Relaxed structures from a DFT study of an adlayer of PhEt on Ru(0001)

They can include metastable forms and reference structures, such as a clean host or a free molecule. Learned potentials proposed many of the starting structures, and made any amorphous part.

A slab (C8H10Ru64), relaxed in rev-vdW-DF2 with the first 32 atoms held:
82
Lattice="10.8425 0 0 -5.4212 9.3898 0 0 0 27.5" pbc="T T F"
Ru 0 1.565 6
Ru 2.711 1.565 6
Ru 5.421 1.565 6
Ru 8.132 1.565 6
Ru -1.355 3.912 6
Ru 1.355 3.912 6
Ru 4.066 3.912 6
Ru 6.777 3.912 6
Ru -2.711 6.26 6
Ru 0 6.26 6
Ru 2.711 6.26 6
Ru 5.421 6.26 6
Ru -4.066 8.607 6
Ru -1.355 8.607 6
Ru 1.355 8.607 6
Ru 4.066 8.607 6
Ru 1.355 0.783 8.138
Ru 4.066 0.783 8.138
Ru 6.777 0.783 8.138
Ru 9.487 0.783 8.138
Ru 0 3.13 8.138
Ru 2.711 3.13 8.138
Ru 5.421 3.13 8.138
Ru 8.132 3.13 8.138
Ru -1.355 5.477 8.138
Ru 1.355 5.477 8.138
Ru 4.066 5.477 8.138
Ru 6.777 5.477 8.138
Ru -2.711 7.825 8.138
Ru 0 7.825 8.138
Ru 2.711 7.825 8.138
Ru 5.421 7.825 8.138
Ru 0.007 1.562 10.255
Ru 2.71 1.559 10.27
Ru 5.436 1.56 10.272
Ru 8.139 1.562 10.253
Ru -1.351 3.909 10.259
Ru 1.362 3.909 10.27
Ru 4.073 3.902 10.275
Ru 6.784 3.908 10.271
Ru -2.7 6.252 10.27
Ru 0.003 6.253 10.27
Ru 2.712 6.257 10.274
Ru 5.435 6.258 10.276
Ru -4.06 8.611 10.269
Ru -1.348 8.603 10.263
Ru 1.363 8.609 10.269
Ru 4.072 8.6 10.267
Ru 1.383 0.767 12.322
Ru 4.067 0.78 12.327
Ru 6.755 0.768 12.323
Ru 2.74 3.134 12.323
Ru 5.397 3.131 12.322
Ru -1.344 5.51 12.321
Ru 1.378 5.494 12.322
Ru 4.068 5.476 12.328
Ru 6.758 5.492 12.321
Ru -2.708 7.831 12.324
Ru 0.002 7.827 12.326
Ru 2.707 7.79 12.321
Ru 5.433 7.797 12.32
Ru 9.489 0.725 12.411
Ru 0.039 3.152 12.424
Ru 8.101 3.16 12.436
C 8.773 1.044 14.506
C 10.203 1.052 14.51
C 0.08 2.325 14.514
C 8.035 2.306 14.517
C -0.652 3.554 14.521
C 8.722 3.563 14.562
H 8.258 0.159 14.888
H 10.728 0.175 14.896
H 1.101 2.325 14.903
H 7.012 2.277 14.908
H -0.149 4.443 14.916
H -2.31 5.676 14.95
H 7.003 4.788 15.003
C 8.071 4.727 15.283
C -2.637 4.594 16.806
H -1.58 4.55 17.108
H 7.711 3.679 17.166
H -3.099 5.455 17.312

A slab (C8H10Ru64), relaxed in rev-vdW-DF2 with the first 32 atoms held:
82
Lattice="10.8425 0 0 -5.4212 9.3898 0 0 0 27.5" pbc="T T F"
Ru 0 1.565 6
Ru 2.711 1.565 6
Ru 5.421 1.565 6
Ru 8.132 1.565 6
Ru -1.355 3.912 6
Ru 1.355 3.912 6
Ru 4.066 3.912 6
Ru 6.777 3.912 6
Ru -2.711 6.26 6
Ru 0 6.26 6
Ru 2.711 6.26 6
Ru 5.421 6.26 6
Ru -4.066 8.607 6
Ru -1.355 8.607 6
Ru 1.355 8.607 6
Ru 4.066 8.607 6
Ru 1.355 0.783 8.138
Ru 4.066 0.783 8.138
Ru 6.777 0.783 8.138
Ru 9.487 0.783 8.138
Ru 0 3.13 8.138
Ru 2.711 3.13 8.138
Ru 5.421 3.13 8.138
Ru 8.132 3.13 8.138
Ru -1.355 5.477 8.138
Ru 1.355 5.477 8.138
Ru 4.066 5.477 8.138
Ru 6.777 5.477 8.138
Ru -2.711 7.825 8.138
Ru 0 7.825 8.138
Ru 2.711 7.825 8.138
Ru 5.421 7.825 8.138
Ru 4.071 3.909 10.237
Ru 0.01 1.562 10.26
Ru 2.722 1.563 10.271
Ru 5.424 1.562 10.269
Ru 8.137 1.563 10.26
Ru -1.347 3.904 10.28
Ru 1.366 3.911 10.269
Ru 6.785 3.912 10.267
Ru -2.7 6.258 10.281
Ru 0.008 6.256 10.28
Ru 2.716 6.252 10.268
Ru 5.433 6.256 10.267
Ru -4.063 8.607 10.277
Ru -1.348 8.602 10.281
Ru 1.367 8.605 10.276
Ru 4.074 8.6 10.259
Ru 4.067 0.739 12.346
Ru 1.333 0.752 12.325
Ru 6.806 0.76 12.322
Ru 9.483 0.776 12.329
Ru -0.034 3.117 12.323
Ru 8.163 3.117 12.322
Ru -1.352 5.465 12.332
Ru 1.327 5.49 12.348
Ru 6.818 5.5 12.338
Ru -2.713 7.824 12.333
Ru 0.015 7.828 12.329
Ru 2.709 7.857 12.322
Ru 5.43 7.855 12.324
Ru 2.679 3.104 12.402
Ru 5.452 3.113 12.356
Ru 4.074 5.505 12.362
C 3.974 2.448 14.427
C 2.732 4.575 14.429
C 2.702 3.131 14.544
C 5.236 3.158 14.498
C 5.213 4.598 14.475
C 3.971 5.322 14.507
H 3.988 1.381 14.708
H 1.808 5.111 14.709
H 6.127 5.132 14.769
H 1.497 1.4 14.95
H 6.101 2.648 14.928
H 0.602 2.928 14.949
H 3.951 6.33 14.927
C 1.557 2.461 15.266
C 1.702 2.547 16.791
H 2.626 2.055 17.127
H 1.734 3.595 17.124
H 0.853 2.056 17.288

A slab (C8H10Ru64), relaxed in rev-vdW-DF2 with the first 32 atoms held:
82
Lattice="10.8425 0 0 -5.4212 9.3898 0 0 0 27.5" pbc="T T F"
Ru 0 1.565 6
Ru 2.711 1.565 6
Ru 5.421 1.565 6
Ru 8.132 1.565 6
Ru -1.355 3.912 6
Ru 1.355 3.912 6
Ru 4.066 3.912 6
Ru 6.777 3.912 6
Ru -2.711 6.26 6
Ru 0 6.26 6
Ru 2.711 6.26 6
Ru 5.421 6.26 6
Ru -4.066 8.607 6
Ru -1.355 8.607 6
Ru 1.355 8.607 6
Ru 4.066 8.607 6
Ru 1.355 0.783 8.138
Ru 4.066 0.783 8.138
Ru 6.777 0.783 8.138
Ru 9.487 0.783 8.138
Ru 0 3.13 8.138
Ru 2.711 3.13 8.138
Ru 5.421 3.13 8.138
Ru 8.132 3.13 8.138
Ru -1.355 5.477 8.138
Ru 1.355 5.477 8.138
Ru 4.066 5.477 8.138
Ru 6.777 5.477 8.138
Ru -2.711 7.825 8.138
Ru 0 7.825 8.138
Ru 2.711 7.825 8.138
Ru 5.421 7.825 8.138
Ru -1.35 3.909 10.237
Ru 0.002 1.564 10.271
Ru 2.715 1.563 10.262
Ru 5.431 1.562 10.258
Ru 8.143 1.56 10.269
Ru 1.357 3.911 10.271
Ru 4.073 3.904 10.279
Ru 6.782 3.912 10.266
Ru -2.708 6.255 10.266
Ru 0.01 6.252 10.269
Ru 2.719 6.257 10.28
Ru 5.427 6.257 10.281
Ru -4.055 8.606 10.279
Ru -1.348 8.601 10.258
Ru 1.358 8.606 10.274
Ru 4.073 8.602 10.281
Ru 9.491 0.738 12.346
Ru 1.384 0.755 12.324
Ru 4.076 0.777 12.329
Ru 6.753 0.758 12.323
Ru 2.749 3.119 12.324
Ru 5.395 3.114 12.322
Ru 1.396 5.497 12.346
Ru 4.073 5.465 12.332
Ru 6.747 5.495 12.342
Ru 2.707 7.827 12.33
Ru 5.435 7.825 12.332
Ru -2.71 7.856 12.322
Ru 0.01 7.857 12.323
Ru 0.041 3.107 12.392
Ru 8.11 3.111 12.362
Ru -1.351 5.507 12.362
C -1.289 2.457 14.429
C -0.055 4.59 14.426
C -0.017 3.144 14.533
C 8.292 3.163 14.508
C -2.536 4.602 14.474
C -1.295 5.331 14.508
H 9.544 1.391 14.713
H 0.866 5.129 14.708
H 7.389 5.133 14.764
H 7.425 2.649 14.928
H -1.281 6.34 14.928
H 1.196 1.422 14.958
H 2.081 2.954 14.953
C 1.128 2.484 15.267
C 0.973 2.58 16.79
H 0.047 2.089 17.125
H 0.937 3.631 17.117
H 1.819 2.094 17.297

A slab (C8H10Ru64), relaxed in rev-vdW-DF2 with the first 32 atoms held:
82
Lattice="10.8425 0 0 -5.4212 9.3898 0 0 0 27.5" pbc="T T F"
Ru 0 1.565 6
Ru 2.711 1.565 6
Ru 5.421 1.565 6
Ru 8.132 1.565 6
Ru -1.355 3.912 6
Ru 1.355 3.912 6
Ru 4.066 3.912 6
Ru 6.777 3.912 6
Ru -2.711 6.26 6
Ru 0 6.26 6
Ru 2.711 6.26 6
Ru 5.421 6.26 6
Ru -4.066 8.607 6
Ru -1.355 8.607 6
Ru 1.355 8.607 6
Ru 4.066 8.607 6
Ru 1.355 0.783 8.138
Ru 4.066 0.783 8.138
Ru 6.777 0.783 8.138
Ru 9.487 0.783 8.138
Ru 0 3.13 8.138
Ru 2.711 3.13 8.138
Ru 5.421 3.13 8.138
Ru 8.132 3.13 8.138
Ru -1.355 5.477 8.138
Ru 1.355 5.477 8.138
Ru 4.066 5.477 8.138
Ru 6.777 5.477 8.138
Ru -2.711 7.825 8.138
Ru 0 7.825 8.138
Ru 2.711 7.825 8.138
Ru 5.421 7.825 8.138
Ru -1.35 8.601 10.245
Ru 0.007 1.562 10.28
Ru 2.715 1.557 10.266
Ru 5.431 1.558 10.267
Ru 8.139 1.561 10.282
Ru -1.348 3.903 10.282
Ru 1.366 3.911 10.272
Ru 4.074 3.903 10.258
Ru 6.78 3.91 10.27
Ru -2.704 6.257 10.276
Ru 0.007 6.259 10.275
Ru 2.712 6.256 10.263
Ru 5.434 6.255 10.262
Ru -4.057 8.603 10.271
Ru 1.361 8.605 10.267
Ru 4.074 8.596 10.274
Ru 1.329 0.8 12.346
Ru 6.816 0.803 12.341
Ru 9.492 0.77 12.33
Ru 0.025 3.112 12.326
Ru 8.117 3.105 12.327
Ru 2.705 3.165 12.321
Ru 5.435 3.162 12.322
Ru 1.399 5.456 12.321
Ru 4.068 5.472 12.329
Ru 6.74 5.451 12.322
Ru 2.743 7.809 12.323
Ru 5.39 7.808 12.323
Ru 4.072 0.814 12.368
Ru -1.351 5.433 12.365
Ru -2.744 7.803 12.373
Ru 0.034 7.808 12.362
H -1.218 4.958 14.215
C 2.805 0.002 14.427
C -0.15 9.323 14.441
C 4.059 0.704 14.516
C -0.176 7.879 14.516
C -2.669 7.95 14.541
C -1.451 7.19 14.569
H 6.212 0.434 14.715
H 1.89 0.556 14.691
H 4.085 1.718 14.92
H 0.693 7.376 14.948
H -3.584 7.507 14.936
C -1.453 5.754 15.026
H 7.249 5.316 15.077
C -2.708 5.257 15.732
H -0.56 5.601 15.658
H 8.256 4.2 16.008
H -2.904 5.839 16.646

A slab (C8H10Ru64), relaxed in rev-vdW-DF2 with the first 32 atoms held:
82
Lattice="10.8425 0 0 -5.4212 9.3898 0 0 0 27.5" pbc="T T F"
Ru 0 1.565 6
Ru 2.711 1.565 6
Ru 5.421 1.565 6
Ru 8.132 1.565 6
Ru -1.355 3.912 6
Ru 1.355 3.912 6
Ru 4.066 3.912 6
Ru 6.777 3.912 6
Ru -2.711 6.26 6
Ru 0 6.26 6
Ru 2.711 6.26 6
Ru 5.421 6.26 6
Ru -4.066 8.607 6
Ru -1.355 8.607 6
Ru 1.355 8.607 6
Ru 4.066 8.607 6
Ru 1.355 0.783 8.138
Ru 4.066 0.783 8.138
Ru 6.777 0.783 8.138
Ru 9.487 0.783 8.138
Ru 0 3.13 8.138
Ru 2.711 3.13 8.138
Ru 5.421 3.13 8.138
Ru 8.132 3.13 8.138
Ru -1.355 5.477 8.138
Ru 1.355 5.477 8.138
Ru 4.066 5.477 8.138
Ru 6.777 5.477 8.138
Ru -2.711 7.825 8.138
Ru 0 7.825 8.138
Ru 2.711 7.825 8.138
Ru 5.421 7.825 8.138
Ru 4.073 3.907 10.239
Ru 0.008 1.563 10.259
Ru 2.724 1.561 10.27
Ru 5.423 1.564 10.275
Ru 8.136 1.563 10.264
Ru -1.351 3.903 10.28
Ru 1.359 3.912 10.264
Ru 6.775 3.909 10.274
Ru -2.703 6.256 10.278
Ru 0.005 6.257 10.281
Ru 2.714 6.256 10.266
Ru 5.433 6.252 10.269
Ru -4.063 8.606 10.273
Ru -1.349 8.602 10.28
Ru 1.367 8.6 10.277
Ru 4.073 8.601 10.256
Ru 4.064 0.738 12.341
Ru 1.337 0.761 12.322
Ru 6.807 0.758 12.329
Ru 9.502 0.777 12.327
Ru -0.026 3.113 12.323
Ru 8.169 3.122 12.328
Ru -1.351 5.466 12.331
Ru 1.326 5.495 12.341
Ru 6.815 5.498 12.349
Ru -2.713 7.828 12.33
Ru 0.011 7.817 12.329
Ru 2.715 7.85 12.319
Ru 5.43 7.863 12.321
Ru 2.691 3.116 12.357
Ru 5.459 3.095 12.415
Ru 4.073 5.511 12.36
C 5.361 4.678 14.395
C 4.214 2.503 14.462
C 2.924 3.166 14.502
C 2.884 4.603 14.472
C 4.097 5.375 14.502
H 6.732 0.657 14.578
C 5.456 3.234 14.564
H 4.224 1.441 14.747
H 6.262 5.254 14.673
H 1.948 5.101 14.761
H 2.074 2.622 14.924
H 7.576 3.086 14.88
H 4.08 6.386 14.915
C 6.643 2.714 15.357
C 6.727 1.209 15.546
H 5.882 0.811 16.129
H 7.661 0.933 16.056
H 6.609 3.194 16.355

A slab (C16H20Ru64), relaxed in rev-vdW-DF2 with the first 32 atoms held:
100
Lattice="10.8425 0 0 -5.4212 9.3898 0 0 0 27.5" pbc="T T F"
Ru 0 1.565 6
Ru 2.711 1.565 6
Ru 5.421 1.565 6
Ru 8.132 1.565 6
Ru -1.355 3.912 6
Ru 1.355 3.912 6
Ru 4.066 3.912 6
Ru 6.777 3.912 6
Ru -2.711 6.26 6
Ru 0 6.26 6
Ru 2.711 6.26 6
Ru 5.421 6.26 6
Ru -4.066 8.607 6
Ru -1.355 8.607 6
Ru 1.355 8.607 6
Ru 4.066 8.607 6
Ru 1.355 0.783 8.138
Ru 4.066 0.783 8.138
Ru 6.777 0.783 8.138
Ru 9.487 0.783 8.138
Ru 0 3.13 8.138
Ru 2.711 3.13 8.138
Ru 5.421 3.13 8.138
Ru 8.132 3.13 8.138
Ru -1.355 5.477 8.138
Ru 1.355 5.477 8.138
Ru 4.066 5.477 8.138
Ru 6.777 5.477 8.138
Ru -2.711 7.825 8.138
Ru 0 7.825 8.138
Ru 2.711 7.825 8.138
Ru 5.421 7.825 8.138
Ru 0.004 6.259 10.244
Ru 5.433 1.548 10.261
Ru 0.019 1.56 10.277
Ru 2.724 1.558 10.277
Ru 8.138 1.567 10.282
Ru -1.339 3.907 10.273
Ru 1.355 3.902 10.263
Ru 4.062 3.912 10.264
Ru 6.793 3.913 10.26
Ru 5.423 6.247 10.276
Ru -2.7 6.265 10.268
Ru 2.716 6.261 10.268
Ru -4.058 8.592 10.268
Ru -1.355 8.599 10.265
Ru 1.375 8.609 10.265
Ru 4.072 8.614 10.268
Ru 4.097 0.816 12.31
Ru 6.764 0.828 12.315
Ru 0.003 3.123 12.321
Ru 2.757 3.13 12.315
Ru 5.419 3.126 12.322
Ru 8.095 3.123 12.312
Ru 4.077 5.431 12.312
Ru 6.743 5.433 12.307
Ru -2.696 7.821 12.328
Ru 2.72 7.834 12.312
Ru 1.419 0.795 12.438
Ru 9.466 0.828 12.436
Ru -1.401 5.464 12.41
Ru 1.37 5.468 12.356
Ru 5.402 7.754 12.413
Ru 0.03 7.865 12.395
C -0.013 4.92 14.445
C 9.437 0.127 14.518
C -0.529 1.264 14.517
C 1.152 5.775 14.486
C -1.522 6.855 14.458
C 0.934 7.216 14.491
C -0.388 7.756 14.534
C 5.996 7.99 14.502
C 4.576 8.168 14.486
C -3.974 9.159 14.488
C 0.933 1.105 14.565
C -1.358 5.427 14.562
H 0.128 3.881 14.748
H -2.48 7.227 14.82
H 1.75 7.852 14.841
H -0.943 2.182 14.938
H 1.807 3.087 14.874
H 6.384 7.06 14.926
H 3.965 7.347 14.873
H -0.546 8.762 14.932
H -2.966 9.041 14.893
H 8.441 0.26 14.952
H 8.44 3.579 14.951
H 7.427 5.005 15
H 2.058 5.39 14.965
H 2.845 1.743 15.261
C 1.8 2.087 15.342
C -2.414 4.633 15.294
C 1.398 2.189 16.818
C -2.25 4.704 16.817
H 0.371 2.568 16.935
H -1.271 4.311 17.131
H -2.32 5.745 17.171
H 1.445 1.202 17.305
H 7.811 4.119 17.324
H 2.071 2.871 17.359

A slab (C16H20Ru64), relaxed in rev-vdW-DF2 with the first 32 atoms held:
100
Lattice="10.8425 0 0 -5.4212 9.3898 0 0 0 27.5" pbc="T T F"
Ru 0 1.565 6
Ru 2.711 1.565 6
Ru 5.421 1.565 6
Ru 8.132 1.565 6
Ru -1.355 3.912 6
Ru 1.355 3.912 6
Ru 4.066 3.912 6
Ru 6.777 3.912 6
Ru -2.711 6.26 6
Ru 0 6.26 6
Ru 2.711 6.26 6
Ru 5.421 6.26 6
Ru -4.066 8.607 6
Ru -1.355 8.607 6
Ru 1.355 8.607 6
Ru 4.066 8.607 6
Ru 1.355 0.783 8.138
Ru 4.066 0.783 8.138
Ru 6.777 0.783 8.138
Ru 9.487 0.783 8.138
Ru 0 3.13 8.138
Ru 2.711 3.13 8.138
Ru 5.421 3.13 8.138
Ru 8.132 3.13 8.138
Ru -1.355 5.477 8.138
Ru 1.355 5.477 8.138
Ru 4.066 5.477 8.138
Ru 6.777 5.477 8.138
Ru -2.711 7.825 8.138
Ru 0 7.825 8.138
Ru 2.711 7.825 8.138
Ru 5.421 7.825 8.138
Ru -1.35 3.909 10.236
Ru -0.003 1.56 10.274
Ru 2.709 1.569 10.261
Ru 5.437 1.567 10.261
Ru 8.147 1.556 10.27
Ru 1.361 3.917 10.274
Ru 4.074 3.905 10.28
Ru 6.778 3.921 10.266
Ru -2.715 6.257 10.265
Ru 0.014 6.252 10.268
Ru 2.722 6.251 10.271
Ru 5.43 6.266 10.278
Ru -4.058 8.611 10.281
Ru -1.35 8.591 10.264
Ru 1.354 8.606 10.276
Ru 4.068 8.607 10.267
Ru 1.406 0.781 12.31
Ru 4.078 0.778 12.322
Ru 6.728 0.775 12.311
Ru 9.495 0.779 12.333
Ru 2.749 3.092 12.312
Ru 5.403 3.089 12.313
Ru 1.368 5.476 12.323
Ru 6.771 5.475 12.317
Ru -2.686 7.856 12.316
Ru -0.022 7.858 12.313
Ru 0.052 3.114 12.409
Ru 8.106 3.108 12.359
Ru 4.089 5.421 12.442
Ru -1.351 5.497 12.352
Ru 2.655 7.842 12.413
Ru 5.48 7.862 12.452
C -1.316 2.341 14.446
C 8.289 3.079 14.514
C -0.024 4.433 14.457
C -2.501 4.508 14.466
C -1.246 5.215 14.493
C 3.436 5.773 14.518
C 4.868 5.889 14.52
C 2.599 6.973 14.496
C 3.21 8.265 14.499
C 4.666 8.362 14.5
C -0.029 2.997 14.562
C 5.515 7.21 14.573
H 9.472 1.308 14.789
H 0.893 4.933 14.782
H 7.444 5.043 14.771
H 1.242 1.282 14.856
H 7.401 2.589 14.921
H 5.414 5.038 14.937
H -3.187 6.912 14.883
H 1.583 6.903 14.895
H 2.637 9.099 14.914
H 5.105 9.263 14.93
H 2.052 2.819 15.049
H 3.011 4.864 14.952
H -1.206 6.207 14.953
C 1.103 2.299 15.278
H -3.787 8.487 15.311
C -4.041 7.416 15.361
C 0.889 2.217 16.795
C 6.676 6.984 16.827
H 6.483 5.904 16.921
H -0.031 1.662 17.037
H 0.798 3.222 17.234
H 1.733 1.705 17.281
H 5.847 7.515 17.32
H -3.241 7.208 17.378

A slab (C16H20Ru64), relaxed in rev-vdW-DF2 with the first 32 atoms held:
100
Lattice="10.8425 0 0 -5.4212 9.3898 0 0 0 27.5" pbc="T T F"
Ru 0 1.565 6
Ru 2.711 1.565 6
Ru 5.421 1.565 6
Ru 8.132 1.565 6
Ru -1.355 3.912 6
Ru 1.355 3.912 6
Ru 4.066 3.912 6
Ru 6.777 3.912 6
Ru -2.711 6.26 6
Ru 0 6.26 6
Ru 2.711 6.26 6
Ru 5.421 6.26 6
Ru -4.066 8.607 6
Ru -1.355 8.607 6
Ru 1.355 8.607 6
Ru 4.066 8.607 6
Ru 1.355 0.783 8.138
Ru 4.066 0.783 8.138
Ru 6.777 0.783 8.138
Ru 9.487 0.783 8.138
Ru 0 3.13 8.138
Ru 2.711 3.13 8.138
Ru 5.421 3.13 8.138
Ru 8.132 3.13 8.138
Ru -1.355 5.477 8.138
Ru 1.355 5.477 8.138
Ru 4.066 5.477 8.138
Ru 6.777 5.477 8.138
Ru -2.711 7.825 8.138
Ru 0 7.825 8.138
Ru 2.711 7.825 8.138
Ru 5.421 7.825 8.138
Ru 8.135 1.564 10.237
Ru 0.004 1.568 10.269
Ru 2.718 1.552 10.275
Ru 5.429 1.57 10.267
Ru -1.341 3.904 10.274
Ru 1.36 3.904 10.267
Ru 4.079 3.913 10.273
Ru 6.776 3.902 10.273
Ru -2.705 6.244 10.261
Ru 2.707 6.249 10.275
Ru 0 6.255 10.282
Ru 5.43 6.259 10.281
Ru -4.069 8.606 10.261
Ru -1.337 8.606 10.264
Ru 1.366 8.593 10.266
Ru 4.066 8.593 10.265
Ru 1.383 0.735 12.31
Ru 4.05 0.741 12.312
Ru 0.002 3.131 12.33
Ru 5.425 3.131 12.323
Ru -1.371 5.519 12.311
Ru 6.791 5.522 12.311
Ru -2.71 7.834 12.322
Ru -0.037 7.825 12.316
Ru 2.72 7.811 12.315
Ru 5.469 7.826 12.314
Ru 6.762 0.768 12.354
Ru 9.516 0.765 12.352
Ru 2.726 3.063 12.415
Ru 8.131 3.183 12.421
Ru 4.107 5.519 12.442
Ru 1.303 5.502 12.451
C 9.434 2.426 14.444
C 8.182 0.296 14.463
C 6.933 1.013 14.496
C 9.439 0.981 14.498
C 6.979 2.463 14.461
C 2.067 3.346 14.499
C 3.492 3.456 14.5
C 1.262 4.563 14.501
C 4.12 4.778 14.521
C 3.31 5.964 14.518
C 8.216 3.191 14.578
C 1.842 5.871 14.57
H -0.492 2.909 14.783
H 6.079 2.994 14.785
H 2.761 8.641 14.771
H 10.311 0.473 14.918
H 1.625 2.435 14.912
H 4.055 2.609 14.902
H 0.263 4.499 14.933
H -1.768 5.139 14.887
H 3.777 6.862 14.933
H 1.039 7.878 14.87
H 6.059 0.539 14.952
H 5.118 4.86 14.958
H 7.331 5.097 15.026
C -2.601 4.524 15.287
H -0.031 6.577 15.308
C 1.026 6.889 15.353
C -2.472 4.384 16.809
C 1.467 7.003 16.818
H 2.5 7.372 16.907
H -1.547 3.852 17.081
H 7.524 3.819 17.228
H -2.448 5.372 17.292
H 1.42 6.022 17.317
H 0.815 7.698 17.367

A slab (C16H20Ru64), relaxed in rev-vdW-DF2 with the first 32 atoms held:
100
Lattice="10.8425 0 0 -5.4212 9.3898 0 0 0 27.5" pbc="T T F"
Ru 0 1.565 6
Ru 2.711 1.565 6
Ru 5.421 1.565 6
Ru 8.132 1.565 6
Ru -1.355 3.912 6
Ru 1.355 3.912 6
Ru 4.066 3.912 6
Ru 6.777 3.912 6
Ru -2.711 6.26 6
Ru 0 6.26 6
Ru 2.711 6.26 6
Ru 5.421 6.26 6
Ru -4.066 8.607 6
Ru -1.355 8.607 6
Ru 1.355 8.607 6
Ru 4.066 8.607 6
Ru 1.355 0.783 8.138
Ru 4.066 0.783 8.138
Ru 6.777 0.783 8.138
Ru 9.487 0.783 8.138
Ru 0 3.13 8.138
Ru 2.711 3.13 8.138
Ru 5.421 3.13 8.138
Ru 8.132 3.13 8.138
Ru -1.355 5.477 8.138
Ru 1.355 5.477 8.138
Ru 4.066 5.477 8.138
Ru 6.777 5.477 8.138
Ru -2.711 7.825 8.138
Ru 0 7.825 8.138
Ru 2.711 7.825 8.138
Ru 5.421 7.825 8.138
Ru 4.07 3.912 10.245
Ru 0.016 1.565 10.26
Ru 2.727 1.56 10.273
Ru 5.421 1.555 10.263
Ru 8.127 1.565 10.264
Ru -1.353 3.9 10.276
Ru 1.366 3.918 10.267
Ru 6.781 3.913 10.268
Ru 0.008 6.244 10.267
Ru -2.705 6.267 10.268
Ru 2.711 6.252 10.265
Ru 5.441 6.261 10.265
Ru -4.059 8.61 10.282
Ru -1.336 8.602 10.277
Ru 1.369 8.601 10.277
Ru 4.078 8.59 10.261
Ru 1.319 0.775 12.312
Ru 4.069 0.775 12.321
Ru 6.823 0.783 12.315
Ru 9.485 0.779 12.321
Ru -0.034 3.085 12.307
Ru 8.143 3.084 12.312
Ru 1.37 5.474 12.327
Ru 6.785 5.486 12.312
Ru 2.743 7.858 12.31
Ru 5.409 7.871 12.315
Ru 2.664 3.118 12.41
Ru 5.435 3.12 12.358
Ru -1.374 5.406 12.412
Ru 4.097 5.517 12.396
Ru 0.064 7.838 12.437
Ru -2.731 7.871 12.436
C 4.066 2.572 14.447
C 5.225 3.435 14.488
C 2.545 4.498 14.458
C 4.999 4.874 14.492
C 3.674 5.407 14.534
C -0.78 5.64 14.501
C -2.199 5.822 14.485
C 0.096 6.807 14.486
C -2.757 7.173 14.518
C -1.876 8.307 14.516
C 2.717 3.072 14.561
C -0.414 8.145 14.563
H 4.214 1.535 14.752
H 1.584 4.864 14.819
H 5.811 5.516 14.843
H 5.885 0.734 14.877
H -0.394 4.709 14.924
H -2.813 5.003 14.872
H 3.51 6.412 14.932
H 1.104 6.686 14.889
H -2.287 9.227 14.936
H 1.677 1.22 14.95
H 0.663 2.644 15.004
H 6.133 3.054 14.965
H -3.751 7.308 14.952
C 1.665 2.273 15.294
H 1.5 8.777 15.259
C 0.455 9.122 15.341
C 1.832 2.342 16.818
C 0.055 9.221 16.818
H 4.448 0.206 16.937
H 2.813 1.953 17.129
H 1.758 3.382 17.173
H 1.054 1.751 17.325
H 0.105 8.233 17.302
H 6.147 0.514 17.36

A slab (C24H30Ru64), relaxed in rev-vdW-DF2 with the first 32 atoms held:
118
Lattice="10.8425 0 0 -5.4212 9.3898 0 0 0 27.5" pbc="T T F"
Ru 0 1.565 6
Ru 2.711 1.565 6
Ru 5.421 1.565 6
Ru 8.132 1.565 6
Ru -1.355 3.912 6
Ru 1.355 3.912 6
Ru 4.066 3.912 6
Ru 6.777 3.912 6
Ru -2.711 6.26 6
Ru 0 6.26 6
Ru 2.711 6.26 6
Ru 5.421 6.26 6
Ru -4.066 8.607 6
Ru -1.355 8.607 6
Ru 1.355 8.607 6
Ru 4.066 8.607 6
Ru 1.355 0.783 8.138
Ru 4.066 0.783 8.138
Ru 6.777 0.783 8.138
Ru 9.487 0.783 8.138
Ru 0 3.13 8.138
Ru 2.711 3.13 8.138
Ru 5.421 3.13 8.138
Ru 8.132 3.13 8.138
Ru -1.355 5.477 8.138
Ru 1.355 5.477 8.138
Ru 4.066 5.477 8.138
Ru 6.777 5.477 8.138
Ru -2.711 7.825 8.138
Ru 0 7.825 8.138
Ru 2.711 7.825 8.138
Ru 5.421 7.825 8.138
Ru 0.007 1.559 10.282
Ru 2.731 1.552 10.28
Ru 5.432 1.569 10.266
Ru 8.132 1.556 10.255
Ru -1.354 3.898 10.251
Ru 1.353 3.9 10.279
Ru 4.054 3.911 10.263
Ru 6.793 3.92 10.267
Ru -2.708 6.263 10.251
Ru 0.003 6.254 10.264
Ru 2.719 6.253 10.287
Ru 5.42 6.25 10.261
Ru -4.05 8.614 10.267
Ru -1.342 8.606 10.265
Ru 1.372 8.608 10.272
Ru 4.063 8.603 10.267
Ru 1.366 0.773 12.312
Ru 6.79 0.786 12.307
Ru -0.034 3.111 12.32
Ru 8.137 3.152 12.296
Ru 1.321 5.479 12.316
Ru 4.075 5.474 12.312
Ru 6.814 5.489 12.291
Ru -2.693 7.815 12.291
Ru 0.016 7.844 12.286
Ru 9.461 0.788 12.418
Ru 2.676 3.127 12.429
Ru 5.469 3.197 12.386
Ru -1.356 5.482 12.433
Ru 5.468 7.829 12.386
Ru 4.099 0.726 12.472
Ru 2.699 7.778 12.46
H 0.794 5.511 14.296
C -0.258 5.115 14.371
C 8.584 0.189 14.514
C 9.98 0.498 14.512
C 5.128 1.347 14.467
C 2.793 2.16 14.498
C 5.622 2.711 14.476
C 3.249 3.522 14.499
C 4.688 3.794 14.452
H -1.073 7.138 14.537
C 3.699 7.156 14.491
C 5.121 7.45 14.497
C 5.532 8.816 14.463
C 3.73 1.038 14.609
C -1.306 6.075 14.615
C 2.708 8.191 14.618
H 5.819 0.598 14.848
H 5.04 4.757 14.828
H -4.309 9.057 14.806
H 7.916 0.967 14.894
H -0.538 1.441 14.934
H 1.799 1.968 14.909
H 6.63 2.89 14.858
H 0.468 3.149 14.948
H 3.397 6.177 14.872
H 5.802 6.692 14.889
C -0.38 3.833 15.013
H 2.606 4.276 14.965
H 0.586 8.192 15.022
H -2.713 8.557 15.079
C -2.403 5.716 15.456
C 1.522 7.877 15.507
H 1.445 6.785 15.61
C -2.032 9.282 15.552
H -3.144 6.487 15.69
H -1.11 8.72 15.747
C -1.443 3.547 15.851
C -2.475 4.492 16.094
H -1.477 2.588 16.376
H 1.84 0.828 16.808
H 7.04 0.198 16.884
C 2.827 0.351 16.904
H 6.406 4.793 16.918
C 1.63 8.487 16.91
H 7.032 3.152 17.121
C 7.32 4.217 17.143
H 3.504 1.078 17.381
H 2.566 8.175 17.4
H 0.79 8.159 17.541
H -2.707 8.881 17.583
C 7.815 4.575 18.552
H -2.773 5.644 18.613
H -2.123 4.003 18.806
H 7.048 4.359 19.31
